Relaxed point defects in GaAlTe2 (Cm)

Each is one defect in a periodic cell, named by the atoms that it adds and removes. Nearby atoms may have rearranged, and its site needn't be the most stable one. Unless it was free, the lattice is the bulk crystal's, which may come from another functional.

Ga in place of one Al atom (Al11Ga13Te24, charge -1, atomic moments summing to 0.5 μB), relaxed in r2SCAN+rVV10:
48
Lattice="-8.8985 6.1354 0.0342 -2.9139 4.0903 10.2316 8.8985 10.2257 -0.0342" pbc="T T T"
Ga 0.022 8.189 0.021
Ga -0.004 12.297 0.008
Te -3.79 6.16 0.922
Te 1.533 6.162 0.926
Te 5.076 8.242 0.851
Te -3.818 10.252 0.907
Te 1.509 10.259 0.899
Te 1.506 14.331 0.902
Te -7.36 8.185 0.958
Te 5.071 12.331 0.963
Al -2.11 4.102 1.202
Al -2.131 8.207 1.221
Al 6.76 10.283 1.157
Al -2.163 12.312 1.2
Ga 0.474 6.139 3.417
Ga 0.459 10.249 3.397
Ga 0.452 14.324 3.39
Ga -8.422 8.176 3.454
Te -1.269 4.099 3.711
Te -1.273 8.191 3.723
Te -1.306 12.284 3.701
Te -1.289 16.367 3.703
Te 3.905 8.17 4.748
Te -4.98 6.102 4.817
Te -4.981 10.187 4.802
Te 3.905 12.268 4.759
Al 2.207 10.227 5.148
Al 2.194 14.311 5.128
Al -6.675 8.123 5.205
Al -6.674 12.241 5.195
Al -4.054 10.164 7.322
Al 4.792 12.324 7.291
Al -4.108 14.314 7.308
Ga -4.118 6.173 7.424
Te 0.962 14.217 7.479
Te -2.382 4.079 7.596
Te -7.742 8.105 7.643
Te -2.295 8.201 7.614
Te 1.102 10.19 7.574
Te -7.753 12.208 7.631
Te -2.444 12.257 7.606
Te -2.458 16.366 7.6
Ga 2.6 12.295 8.436
Ga -6.21 10.154 8.526
Ga -6.26 14.296 8.509
Ga 2.602 16.171 8.521
Ga -2.895 4.112 10.221
Ga -2.859 8.19 10.23

Ga in place of one Al atom (Al11Ga13Te24, charge -3, atomic moments summing to 0.4 μB), loosely relaxed in r2SCAN+rVV10:
48
Lattice="-8.8985 6.1354 0.0342 -2.9139 4.0903 10.2316 8.8985 10.2257 -0.0342" pbc="T T T"
Ga -8.581 6.011 0.092
Ga 0.031 8.126 0.055
Ga 0.058 12.346 0.051
Al 6.861 10.408 0.815
Te -3.786 6.116 0.915
Te 5.108 8.298 0.896
Te 1.481 10.22 0.904
Te -3.765 10.281 0.932
Te 4.969 12.319 0.901
Te 1.616 6.185 0.989
Te -7.166 8.21 1.019
Al -2.111 3.999 1.096
Te 1.729 14.157 1.085
Al -2.136 8.164 1.224
Al -2.131 12.378 1.196
Ga 0.467 6.109 3.419
Ga -8.401 8.184 3.422
Ga 0.452 10.245 3.413
Ga 0.429 14.363 3.44
Te -1.311 16.415 3.501
Te -1.289 4.077 3.64
Te -1.276 8.177 3.733
Te -1.312 12.284 3.716
Te 3.88 8.186 4.784
Te -5.009 10.198 4.821
Te 3.868 12.326 4.813
Te -5.069 6.124 4.871
Al -6.704 8.114 5.188
Al 2.203 10.269 5.178
Al -6.698 12.242 5.22
Al 2.153 14.393 5.184
Al -4.073 10.063 7.348
Al 4.813 12.419 7.345
Al -4.114 14.314 7.349
Te -2.333 4.091 7.579
Te -2.366 8.121 7.579
Te -7.925 8.233 7.564
Te 1.105 10.234 7.599
Te -2.509 12.209 7.627
Te 0.922 14.239 7.555
Te -2.495 16.386 7.608
Te -7.751 12.246 7.666
Ga -6.373 6.11 8.303
Ga -6.254 10.126 8.514
Ga 2.631 12.37 8.5
Ga -6.271 14.332 8.527
Ga -4.007 5.978 8.878
Ga -2.805 8.113 10.212

Ga in place of one Te atom (Al12Ga13Te23, charge +1), relaxed in r2SCAN+rVV10:
48
Lattice="-8.8985 6.1354 0.0342 -2.9139 4.0903 10.2316 8.8985 10.2257 -0.0342" pbc="T T T"
Ga -0.015 0.037 0.022
Ga 0.002 4.085 0.017
Ga 0.053 8.134 0.006
Ga 0.198 12.269 0.114
Te 1.545 6.104 0.911
Te -3.825 6.183 0.888
Te -7.381 8.192 0.935
Te 5.071 8.238 0.907
Te -3.783 10.265 0.935
Te 5.045 12.344 0.868
Te 1.564 10.147 0.972
Al -2.181 12.34 1.019
Te 1.53 14.413 0.994
Al -2.147 4.136 1.237
Al -2.112 8.184 1.201
Al 6.736 10.312 1.202
Ga -0.646 12.229 3.194
Ga 0.482 6.103 3.403
Ga -8.418 8.237 3.427
Ga 0.298 14.444 3.432
Ga 0.387 10.072 3.456
Te -1.287 4.101 3.737
Te -1.313 8.093 3.725
Te -1.325 16.475 3.757
Te -5.01 6.097 4.765
Te 3.955 8.166 4.773
Te -4.944 10.22 4.767
Te 3.841 12.254 4.751
Al -6.662 8.183 5.165
Al 2.202 10.166 5.173
Al -6.657 12.258 5.179
Al 2.154 14.306 5.171
Al -4.108 6.106 7.289
Al -4.086 10.194 7.293
Al 4.786 12.25 7.269
Al -4.07 14.275 7.326
Te -2.442 4.052 7.614
Te -2.431 8.138 7.605
Te -7.769 8.192 7.594
Te 1.112 10.205 7.615
Te -2.394 12.232 7.566
Te -7.775 12.273 7.609
Te 1.096 14.327 7.619
Te -2.424 16.334 7.673
Ga -6.252 6.158 8.512
Ga -6.242 10.234 8.498
Ga 2.626 12.271 8.466
Ga -6.243 14.306 8.498

Ga in place of one Te atom (Al12Ga13Te23, charge +3), loosely relaxed in r2SCAN+rVV10:
48
Lattice="-8.8985 6.1354 0.0342 -2.9139 4.0903 10.2316 8.8985 10.2257 -0.0342" pbc="T T T"
Ga -0.026 4.056 0.008
Ga 0.197 12.181 0.039
Ga -0.01 16.364 0.041
Te 1.485 6.101 0.898
Te -3.828 6.18 0.91
Te 1.629 10.085 0.877
Te -3.864 10.228 0.921
Te 5.061 12.307 0.923
Te -7.411 8.176 0.984
Te 5.1 8.201 0.957
Al -2.23 12.245 0.956
Te 1.501 14.34 1.013
Al -2.13 8.197 1.203
Al -2.165 4.125 1.267
Al 6.754 10.293 1.252
Ga -0.415 12.368 2.925
Ga 0.456 6.124 3.379
Ga 0.58 10.06 3.355
Ga -8.435 8.289 3.463
Ga 0.506 14.608 3.537
Te -1.251 8.246 3.721
Te -1.31 4.146 3.765
Te -1.298 16.454 3.813
Te 3.818 8.203 4.747
Te -5.018 6.138 4.785
Te -5.005 10.233 4.764
Te 3.908 12.272 4.789
Al -6.7 8.197 5.228
Al -6.723 12.255 5.21
Al 2.209 10.286 5.268
Al 2.266 14.303 5.306
Al -4.135 6.095 7.326
Al -4.145 10.176 7.286
Al 4.799 12.233 7.323
Al -4.168 14.257 7.303
Te -2.464 12.222 7.527
Te -2.462 8.133 7.606
Te -7.831 8.166 7.649
Te 1.034 10.235 7.632
Te -7.861 12.243 7.625
Te -2.45 16.278 7.639
Te -2.45 4.046 7.652
Te 1.1 14.3 7.675
Ga -6.3 10.219 8.508
Ga 2.624 12.244 8.509
Ga -6.343 14.285 8.478
Ga -6.276 6.162 8.559
Ga -2.896 12.227 10.177

Ga in place of one Te atom (Al12Ga13Te23, charge -3), loosely relaxed in r2SCAN+rVV10:
48
Lattice="-8.8985 6.1354 0.0342 -2.9139 4.0903 10.2316 8.8985 10.2257 -0.0342" pbc="T T T"
Ga 0.005 4.112 0.034
Ga -0.023 12.237 0.025
Ga -0.025 16.344 0.07
Te -3.752 6.191 0.899
Te 5.021 8.206 0.898
Te -3.732 10.185 0.891
Te 5.076 12.306 0.898
Te 1.471 6.133 0.969
Te -7.423 8.162 0.973
Te 1.405 10.199 0.973
Te 1.478 14.307 0.953
Al -1.917 8.183 1.11
Al -2.14 4.133 1.246
Al 6.711 10.226 1.223
Al -2.179 12.275 1.215
Ga 0.452 6.143 3.446
Ga 0.416 14.289 3.441
Ga -8.447 8.174 3.479
Ga 0.386 10.227 3.451
Te -1.333 8.161 3.72
Te -1.367 12.293 3.731
Te -1.313 4.072 3.762
Te -1.32 16.355 3.755
Te -5.014 6.127 4.827
Te 3.838 8.186 4.805
Te -5.013 10.242 4.826
Te 3.828 12.249 4.811
Al -6.68 8.22 5.218
Al 2.117 10.183 5.215
Al -6.717 12.262 5.234
Al 2.167 14.323 5.191
Al -3.819 10.684 7.343
Al 4.751 12.184 7.332
Al -3.796 13.753 7.341
Al -4.085 6.151 7.352
Ga -1.78 12.191 7.409
Te -7.743 8.204 7.646
Te -2.502 8.196 7.639
Te 1.068 14.353 7.623
Te -2.524 16.285 7.633
Te -2.502 4.03 7.654
Te 1.048 10.204 7.66
Te -7.766 12.268 7.663
Ga -6.039 14.321 8.429
Ga -6.251 6.139 8.522
Ga -6.061 10.271 8.451
Ga 2.567 12.259 8.489
Ga -2.882 12.198 9.748

Ga in place of one Te atom (Al12Ga13Te23, charge +2, atomic moments summing to 0.6 μB), relaxed in r2SCAN+rVV10:
48
Lattice="-8.8985 6.1354 0.0342 -2.9139 4.0903 10.2316 8.8985 10.2257 -0.0342" pbc="T T T"
Ga -0.008 0.032 0.02
Ga 0.001 4.075 0.001
Ga 0.188 12.256 0.094
Te 1.525 6.108 0.903
Te -3.816 6.188 0.884
Te -7.385 8.192 0.945
Te 5.068 8.24 0.922
Te 1.578 10.141 0.948
Te -3.805 10.256 0.923
Te 5.058 12.337 0.879
Al -2.208 12.324 1.004
Te 1.52 14.402 0.996
Al -2.145 4.139 1.239
Al -2.111 8.196 1.205
Al 6.745 10.313 1.214
Ga -0.571 12.259 3.128
Ga 0.483 6.106 3.392
Ga -8.419 8.26 3.432
Ga 0.478 10.052 3.43
Ga 0.381 14.508 3.452
Te -1.293 4.12 3.738
Te -1.287 8.148 3.73
Te -1.31 16.465 3.772
Te -5.023 6.096 4.756
Te 3.921 8.175 4.766
Te -4.955 10.22 4.754
Te 3.876 12.256 4.763
Al -6.669 8.186 5.176
Al 2.228 10.207 5.223
Al -6.668 12.253 5.185
Al 2.194 14.287 5.224
Al -4.126 6.089 7.288
Al -4.098 10.18 7.28
Al 4.787 12.248 7.294
Al -4.098 14.263 7.321
Te -2.443 4.049 7.623
Te -2.443 8.121 7.597
Te -7.788 8.185 7.601
Te 1.083 10.211 7.622
Te -2.41 12.223 7.556
Te -7.802 12.254 7.606
Te 1.083 14.315 7.634
Te -2.439 16.319 7.674
Ga -6.269 6.157 8.517
Ga -6.255 10.226 8.491
Ga 2.616 12.268 8.48
Ga -6.279 14.288 8.485
Ga -2.862 12.232 10.214

Ga in place of one Te atom (Al12Ga13Te23, charge -2, atomic moments summing to 0.5 μB), relaxed in r2SCAN+rVV10:
48
Lattice="-8.8985 6.1354 0.0342 -2.9139 4.0903 10.2316 8.8985 10.2257 -0.0342" pbc="T T T"
Ga 0.052 4.086 0.023
Ga 0.01 12.257 0.065
Ga -0.023 16.348 0.066
Te -3.686 6.212 0.838
Te 5.039 8.207 0.904
Te -3.708 10.185 0.863
Te 5.086 12.334 0.887
Te 1.53 6.091 0.988
Te -7.399 8.142 0.983
Te 1.492 10.253 1.031
Te 1.484 14.336 0.984
Al -1.893 8.204 1.121
Al -2.097 4.132 1.219
Al 6.712 10.245 1.218
Al -2.157 12.288 1.242
Ga 0.466 6.128 3.447
Ga -8.461 8.168 3.476
Ga 0.382 10.237 3.481
Ga 0.39 14.305 3.463
Te -1.307 4.081 3.746
Te -1.312 8.154 3.719
Te -1.374 12.29 3.77
Te -1.338 16.37 3.756
Te 3.847 8.223 4.75
Te -5.009 10.198 4.735
Te -5.029 6.094 4.8
Te 3.827 12.257 4.807
Al -6.687 8.186 5.194
Al 2.118 10.204 5.224
Al -6.671 12.264 5.201
Al 2.139 14.308 5.205
Al -3.84 10.359 7.201
Al -4.131 6.092 7.332
Al 4.732 12.214 7.332
Al -3.884 14.07 7.265
Te -2.497 4.029 7.647
Te -2.44 8.064 7.614
Te -7.745 8.211 7.629
Te -7.701 12.25 7.644
Ga -2.29 12.208 7.563
Te 1.023 14.319 7.633
Te 1.057 10.196 7.66
Te -2.472 16.37 7.659
Ga -6.036 10.243 8.419
Ga -6.086 14.332 8.442
Ga -6.292 6.131 8.513
Ga 2.559 12.26 8.502
Ga -2.718 12.26 9.961

Al in place of one Ga atom (Al13Ga11Te24, charge -2), relaxed in r2SCAN+rVV10:
48
Lattice="-8.8985 6.1354 0.0342 -2.9139 4.0903 10.2316 8.8985 10.2257 -0.0342" pbc="T T T"
Ga 0.06 4.016 0.037
Ga -8.841 6.14 0.037
Ga 0.056 8.145 0.019
Ga -0.026 12.283 0.013
Te 1.548 14.289 0.842
Te -3.743 6.146 0.919
Te 1.545 6.098 0.916
Te -3.771 10.227 0.904
Te 1.519 10.237 0.866
Te -7.297 8.158 0.988
Te 4.998 8.167 0.981
Al 6.68 10.268 0.982
Te 5.03 12.369 1.024
Al -2.097 4.072 1.244
Al -2.092 8.198 1.222
Al -2.177 12.336 1.224
Ga 0.502 14.321 3.344
Ga 0.501 6.097 3.416
Ga 0.528 10.212 3.397
Ga -8.406 8.092 3.481
Te -1.271 16.313 3.633
Te -1.227 4.048 3.743
Te -1.235 8.157 3.72
Te -1.231 12.247 3.705
Te -4.934 6.076 4.815
Te 3.941 8.123 4.767
Te -4.978 10.148 4.805
Te 3.923 12.231 4.787
Al 2.222 14.286 5.104
Al -6.671 8.081 5.248
Al 2.225 10.17 5.204
Al -6.655 12.218 5.204
Al -4.077 10.127 7.332
Al -4.116 14.229 7.34
Al -4.113 6.016 7.398
Al 4.648 12.272 7.359
Te 0.893 14.296 7.363
Te -2.353 4.009 7.58
Te -2.406 8.08 7.626
Te 1.16 10.168 7.557
Te -7.759 12.179 7.629
Te -2.419 12.181 7.602
Te -2.547 16.352 7.6
Te -7.694 8.054 7.682
Ga -6.241 10.137 8.506
Ga -6.297 14.305 8.475
Al 2.633 15.959 8.675
Ga 3.032 13.361 8.868

Al in place of one Ga atom (Al13Ga11Te24, charge -4), loosely relaxed in r2SCAN+rVV10:
48
Lattice="-8.8985 6.1354 0.0342 -2.9139 4.0903 10.2316 8.8985 10.2257 -0.0342" pbc="T T T"
Al -8.764 6.188 0.04
Ga -0.002 12.257 0.044
Te 1.526 14.31 0.815
Te -3.846 6.167 0.947
Te -3.724 10.208 0.88
Te 1.497 10.28 0.877
Te -7.387 8.194 0.972
Te 5.002 8.225 0.995
Te 5.097 12.383 1.004
Te 1.71 6.095 1.106
Al 6.749 10.262 1.093
Al -2.084 4.14 1.22
Al -2.044 8.159 1.153
Al -2.179 12.361 1.182
Ga 0.542 10.254 3.316
Ga 0.502 14.318 3.321
Ga -8.369 8.123 3.407
Ga 0.488 6.13 3.468
Te -1.236 4.08 3.722
Te -1.241 8.194 3.661
Te -1.249 12.268 3.668
Te -1.232 16.322 3.724
Te -4.998 6.135 4.795
Te 3.891 8.144 4.775
Te 3.894 12.246 4.784
Te -5.014 10.215 4.875
Al 2.203 14.309 5.093
Al -6.72 8.189 5.242
Al 2.168 10.186 5.189
Al -6.699 12.226 5.262
Al -4.11 6.096 7.329
Al -4.099 14.229 7.329
Te 0.894 14.35 7.327
Al 4.599 12.271 7.36
Te -2.384 8.065 7.495
Te -2.364 12.243 7.464
Te -2.418 4.035 7.567
Te -7.8 8.11 7.628
Al -4.037 10.164 7.61
Te 1.156 10.164 7.57
Te -2.585 16.382 7.617
Te -7.805 12.223 7.69
Ga -6.339 10.13 8.514
Ga -6.278 14.296 8.464
Ga 2.82 15.882 8.708
Ga 3.024 13.376 8.897
Ga -3.18 8.897 9.939
Ga -3.161 11.445 9.913

Al in place of one Ga atom (Al13Ga11Te24, charge -1, atomic moments summing to 0.4 μB), relaxed in r2SCAN+rVV10:
48
Lattice="-8.8985 6.1354 0.0342 -2.9139 4.0903 10.2316 8.8985 10.2257 -0.0342" pbc="T T T"
Ga 0.041 4.034 0.022
Ga 0.037 8.136 0.031
Ga -0.029 12.257 0.041
Te -3.78 6.136 0.913
Te 1.536 6.09 0.914
Te -3.804 10.21 0.908
Te 1.496 10.219 0.915
Te 5.063 12.297 0.936
Te 1.527 14.269 0.897
Te -7.353 8.138 0.954
Te 5.011 8.192 0.979
Al 6.734 10.217 1.119
Al -2.116 4.075 1.22
Al -2.114 8.182 1.236
Al -2.191 12.298 1.23
Ga 0.484 6.093 3.408
Ga 0.484 10.207 3.44
Ga 0.464 14.282 3.385
Ga -8.406 8.126 3.454
Te -1.256 4.046 3.721
Te -1.261 8.143 3.734
Te -1.286 12.242 3.724
Te -1.262 16.326 3.693
Te -4.948 6.075 4.794
Te 3.932 8.141 4.766
Te -4.96 10.178 4.793
Te 3.928 12.244 4.763
Al 2.217 14.285 5.116
Al -6.648 8.116 5.198
Al 2.223 10.19 5.216
Al -6.663 12.231 5.188
Al -4.072 10.147 7.318
Al 4.766 12.27 7.288
Al -4.098 14.216 7.332
Al -4.088 6.005 7.36
Te 0.951 14.312 7.453
Te -2.317 4.02 7.589
Te -7.696 8.113 7.64
Te -2.417 8.088 7.616
Te 1.266 10.26 7.629
Te -7.76 12.226 7.618
Te -2.397 12.18 7.62
Te -2.507 16.324 7.63
Ga -6.229 10.197 8.513
Ga -6.263 14.31 8.496
Al 2.589 16.137 8.548
Ga 2.998 13.12 8.796
Ga -2.878 20.408 10.224

Al in place of one Te atom (Al13Ga12Te23, charge +1), relaxed in r2SCAN+rVV10:
48
Lattice="-8.8985 6.1354 0.0342 -2.9139 4.0903 10.2316 8.8985 10.2257 -0.0342" pbc="T T T"
Ga -0.044 0.037 0.033
Ga -0.015 4.077 0.013
Ga 0.06 8.123 0.013
Ga 0.165 12.257 0.14
Te 1.539 6.087 0.909
Te -3.833 6.188 0.883
Te -7.397 8.187 0.935
Te 5.03 8.252 0.91
Te -3.785 10.251 0.933
Te 5.021 12.356 0.876
Te 1.553 10.147 0.986
Al -2.225 12.363 1.022
Te 1.485 14.411 1.03
Al -2.159 4.141 1.239
Al -2.106 8.179 1.208
Al 6.704 10.32 1.211
Al -0.685 12.196 3.213
Ga 0.487 6.094 3.408
Ga -8.435 8.242 3.425
Ga 0.415 10.042 3.503
Ga 0.239 14.459 3.456
Te -1.297 4.104 3.738
Te -1.308 8.073 3.73
Te -1.359 16.499 3.77
Te -5.057 6.062 4.764
Te 3.999 8.131 4.791
Te -4.947 10.191 4.763
Te 3.814 12.236 4.762
Al -6.683 8.168 5.164
Al 2.228 10.109 5.188
Al -6.643 12.244 5.176
Al 2.108 14.271 5.191
Al -4.148 6.082 7.288
Al -4.092 10.169 7.29
Al 4.764 12.235 7.281
Al -4.052 14.243 7.346
Te -2.469 4.041 7.627
Te -2.454 8.101 7.601
Te -7.791 8.185 7.594
Te 1.115 10.166 7.619
Te -2.385 12.195 7.571
Te -7.776 12.255 7.599
Te 1.061 14.303 7.638
Te -2.438 16.329 7.696
Ga -6.289 6.144 8.517
Ga -6.248 10.219 8.495
Ga 2.602 12.249 8.473
Ga -6.234 14.275 8.503

Al in place of one Te atom (Al13Ga12Te23, charge +3), relaxed in r2SCAN+rVV10:
48
Lattice="-8.8985 6.1354 0.0342 -2.9139 4.0903 10.2316 8.8985 10.2257 -0.0342" pbc="T T T"
Ga -0.031 12.258 0.012
Ga 0.066 8.213 0.133
Ga 0.098 4.172 0.243
Ga -8.867 6.165 0.163
Te -3.83 6.267 0.62
Te 5.042 12.362 0.846
Te -7.313 8.204 0.902
Te 5.071 8.281 0.898
Te 1.485 14.312 0.902
Te -3.859 10.244 0.989
Te 1.505 10.291 1.003
Al -2.222 4.199 1.131
Te 1.589 6.197 1.071
Al 6.731 10.308 1.239
Al -2.128 8.219 1.259
Al -2.191 12.339 1.273
Ga -8.334 8.083 3.389
Ga 0.458 14.305 3.401
Ga 0.479 6.214 3.544
Ga 0.4 10.235 3.485
Te -1.26 16.382 3.746
Te -1.158 4.037 3.79
Te -1.351 8.162 3.801
Te -1.319 12.3 3.75
Te -4.94 10.234 4.633
Te -4.869 6.045 4.695
Te 3.916 12.175 4.721
Te 3.74 8.017 4.934
Al -6.516 8.111 5.026
Al 2.245 14.265 5.107
Al 2.158 10.183 5.238
Al -6.77 12.032 5.459
Al -8.893 10.512 6.383
Al -4.063 10.372 7.126
Al -4.096 6.233 7.208
Al 4.839 12.192 7.203
Al -3.935 14.288 7.306
Te -7.715 8.231 7.443
Te 1.129 14.315 7.555
Te -2.326 16.367 7.613
Te -2.463 4.145 7.659
Te 1.224 10.224 7.736
Te -2.321 12.248 7.696
Te -2.568 8.29 7.763
Ga -6.385 10.55 8.128
Ga 2.726 12.365 8.53
Ga 2.717 16.212 8.498
Ga -5.821 14.771 8.838

Al in place of one Te atom (Al13Ga12Te23, charge -1), relaxed in r2SCAN+rVV10:
48
Lattice="-8.8985 6.1354 0.0342 -2.9139 4.0903 10.2316 8.8985 10.2257 -0.0342" pbc="T T T"
Ga 0.065 4.077 0.034
Ga 0.016 12.261 0.084
Ga -0.023 16.352 0.075
Te -3.631 6.215 0.802
Te 5.041 8.205 0.899
Te -3.674 10.184 0.857
Te 5.069 12.338 0.881
Te 1.585 6.065 1.018
Te -7.383 8.14 0.987
Te 1.493 14.337 0.987
Al -1.859 8.205 1.103
Te 1.534 10.277 1.071
Al -2.09 4.114 1.216
Al 6.704 10.253 1.212
Al -2.155 12.3 1.261
Ga 0.457 6.117 3.469
Ga -8.481 8.155 3.466
Ga 0.368 10.25 3.51
Ga 0.39 14.317 3.46
Te -1.316 4.077 3.743
Te -1.313 8.158 3.701
Te -1.383 12.299 3.803
Te -1.358 16.363 3.751
Te 3.83 8.246 4.692
Te -5.03 10.165 4.654
Te -5.032 6.091 4.782
Te 3.834 12.262 4.797
Al -6.713 8.159 5.178
Al 2.116 10.231 5.221
Al -6.652 12.257 5.193
Al 2.141 14.306 5.192
Al -3.834 10.169 7.062
Al -3.952 14.298 7.175
Al -4.151 6.058 7.314
Al 4.74 12.243 7.318
Te -2.403 7.996 7.614
Te -7.721 8.248 7.635
Te -7.651 12.254 7.638
Te 1.01 14.289 7.621
Te -2.486 4.034 7.653
Te 1.053 10.202 7.653
Al -2.597 12.244 7.681
Te -2.427 16.426 7.666
Ga -5.974 10.25 8.397
Ga -6.103 14.349 8.448
Ga -6.314 6.134 8.508
Ga 2.572 12.254 8.502
Ga -2.571 12.257 10.114

Al in place of one Te atom (Al13Ga12Te23, charge -3), loosely relaxed in r2SCAN+rVV10:
48
Lattice="-8.8985 6.1354 0.0342 -2.9139 4.0903 10.2316 8.8985 10.2257 -0.0342" pbc="T T T"
Ga 0.014 4.111 0.031
Ga -0.024 12.238 0.026
Ga -0.025 16.343 0.066
Te -3.739 6.191 0.891
Te 5.017 8.207 0.901
Te -3.721 10.176 0.888
Te 5.079 12.309 0.9
Te 1.483 6.128 0.973
Te -7.419 8.158 0.968
Te 1.41 10.203 0.976
Te 1.479 14.308 0.953
Al -1.903 8.182 1.097
Al -2.131 4.131 1.241
Al 6.712 10.226 1.221
Al -2.183 12.274 1.21
Ga 0.463 6.142 3.448
Ga 0.39 10.229 3.45
Ga 0.417 14.29 3.439
Ga -8.44 8.172 3.476
Te -1.324 8.16 3.709
Te -1.368 12.293 3.731
Te -1.304 4.074 3.756
Te -1.318 16.355 3.754
Te -5.013 6.125 4.823
Te 3.834 8.196 4.804
Te -5.007 10.244 4.819
Te 3.82 12.25 4.812
Al -6.674 8.22 5.217
Al 2.107 10.187 5.221
Al -6.71 12.264 5.237
Al 2.164 14.326 5.191
Al -4.084 6.146 7.35
Al -3.815 10.675 7.332
Al 4.734 12.182 7.336
Al -3.791 13.757 7.333
Al -1.745 12.189 7.413
Te -2.507 4.022 7.649
Te -7.74 8.21 7.643
Te -2.496 8.184 7.633
Te 0.99 10.234 7.65
Te 1.059 14.37 7.624
Te -2.53 16.293 7.632
Te -7.762 12.272 7.66
Ga -6.055 10.28 8.445
Ga -6.042 14.348 8.413
Ga -6.246 6.146 8.525
Ga 2.544 12.261 8.487
Ga -2.863 12.199 9.744

Al in place of one Te atom (Al13Ga12Te23, charge +2, atomic moments summing to 0.5 μB), relaxed in r2SCAN+rVV10:
48
Lattice="-8.8985 6.1354 0.0342 -2.9139 4.0903 10.2316 8.8985 10.2257 -0.0342" pbc="T T T"
Ga -0.04 0.036 0.033
Ga -0.023 4.056 0.006
Ga 0.134 12.247 0.086
Te 1.511 6.09 0.9
Te -3.84 6.176 0.895
Te 5.028 8.238 0.935
Te 1.542 10.133 0.945
Te -3.843 10.226 0.92
Te 5.032 12.329 0.895
Te -7.398 8.179 0.956
Al -2.276 12.306 1.009
Te 1.482 14.384 1.006
Al -2.165 4.13 1.242
Al -2.132 8.18 1.205
Al 6.717 10.302 1.228
Al -0.513 12.251 3.049
Ga 0.475 6.084 3.388
Ga -8.436 8.254 3.44
Ga 0.507 9.994 3.448
Ga 0.406 14.542 3.492
Te -1.313 4.11 3.742
Te -1.296 8.129 3.728
Te -1.333 16.455 3.787
Te -5.033 6.093 4.775
Te 3.916 8.159 4.772
Te -4.967 10.203 4.765
Te 3.87 12.246 4.778
Al -6.689 8.177 5.19
Al 2.236 10.192 5.247
Al -6.679 12.234 5.184
Al 2.201 14.28 5.257
Al -4.137 6.084 7.308
Al -4.111 10.162 7.292
Al 4.774 12.238 7.313
Al -4.111 14.242 7.329
Te -2.458 4.038 7.638
Te -2.45 8.108 7.602
Te -7.801 8.171 7.617
Te 1.075 10.191 7.631
Te -7.82 12.236 7.6
Te -2.423 12.207 7.554
Te 1.076 14.301 7.652
Te -2.453 16.305 7.678
Ga -6.279 6.149 8.535
Ga -6.266 10.217 8.501
Ga 2.603 12.247 8.499
Ga -6.293 14.262 8.488
Ga -2.892 12.205 10.211

Al in place of one Te atom (Al13Ga12Te23, charge -2, atomic moments summing to 0.4 μB), loosely relaxed in r2SCAN+rVV10:
48
Lattice="-8.8985 6.1354 0.0342 -2.9139 4.0903 10.2316 8.8985 10.2257 -0.0342" pbc="T T T"
Ga 0.041 4.085 0.022
Ga 0.002 12.263 0.07
Ga -0.03 16.353 0.08
Te -3.666 6.219 0.834
Te 5.023 8.209 0.921
Te -3.696 10.184 0.875
Te 5.065 12.331 0.905
Te 1.527 6.093 0.977
Te -7.398 8.146 0.978
Te 1.484 10.253 1.023
Te 1.486 14.337 0.983
Al -1.866 8.21 1.076
Al -2.106 4.123 1.221
Al 6.701 10.248 1.228
Al -2.167 12.293 1.244
Ga 0.461 6.13 3.433
Ga -8.464 8.176 3.469
Ga 0.381 10.235 3.473
Ga 0.383 14.311 3.451
Te -1.315 4.086 3.746
Te -1.319 8.157 3.679
Te -1.377 12.291 3.777
Te -1.343 16.373 3.764
Te -5.01 10.207 4.735
Te -5.042 6.093 4.81
Te 3.846 8.217 4.764
Te 3.813 12.259 4.82
Al -6.692 8.193 5.195
Al 2.115 10.199 5.221
Al -6.682 12.263 5.194
Al 2.124 14.31 5.199
Al -3.804 10.44 7.196
Al -4.148 6.079 7.342
Al 4.716 12.213 7.344
Al -3.842 13.979 7.28
Al -2.005 12.195 7.491
Te -2.478 8.068 7.614
Te -7.717 8.243 7.645
Te -7.723 12.258 7.628
Te 0.99 14.314 7.628
Te -2.506 4.02 7.66
Te 1.028 10.203 7.659
Te -2.494 16.366 7.668
Ga -6.013 10.287 8.412
Ga -6.071 14.321 8.436
Ga -6.312 6.124 8.527
Ga 2.535 12.262 8.512
Ga -2.697 12.26 9.888

Te in place of one Ga atom (Al12Ga11Te25, charge +1), relaxed in r2SCAN+rVV10:
48
Lattice="-8.8985 6.1354 0.0342 -2.9139 4.0903 10.2316 8.8985 10.2257 -0.0342" pbc="T T T"
Ga 0.017 12.262 0.004
Ga 0.024 16.339 0.034
Ga 0.148 4.132 0.091
Ga 0.174 8.07 0.091
Te 1.924 6.072 0.661
Te -7.329 8.137 0.949
Te 5.081 8.237 0.853
Te -3.734 10.214 0.864
Te 1.541 10.246 0.925
Te 5.124 12.337 0.874
Te 1.536 14.302 0.897
Te -3.735 6.172 0.966
Al 6.763 10.259 1.18
Al -2.142 12.323 1.192
Al -2.055 4.108 1.262
Al -2.025 8.204 1.29
Te 0.198 6.188 3.273
Ga -8.354 8.036 3.428
Ga 0.469 10.371 3.397
Ga 0.485 14.325 3.382
Te -1.328 12.352 3.709
Te -1.308 16.341 3.723
Te -1.354 3.841 3.872
Te -1.495 8.527 3.917
Te 3.818 8.153 4.684
Te 3.928 12.282 4.725
Te -4.95 6.127 4.789
Te -5.091 10.247 4.754
Al 2.206 10.273 5.14
Al 2.217 14.325 5.142
Al -6.679 8.126 5.23
Al -6.731 12.277 5.269
Al -4.111 6.089 7.323
Al -4.151 10.224 7.299
Al 4.787 12.245 7.259
Al -4.141 14.28 7.263
Te -2.437 4.05 7.63
Te -7.804 8.182 7.641
Te -2.499 8.164 7.639
Te 1.094 10.245 7.55
Te -2.474 12.243 7.619
Te -7.875 12.269 7.638
Te 1.098 14.326 7.569
Te -2.464 16.311 7.578
Ga -6.267 6.135 8.507
Ga -6.284 10.235 8.533
Ga 2.631 12.291 8.46
Ga -6.292 14.331 8.458
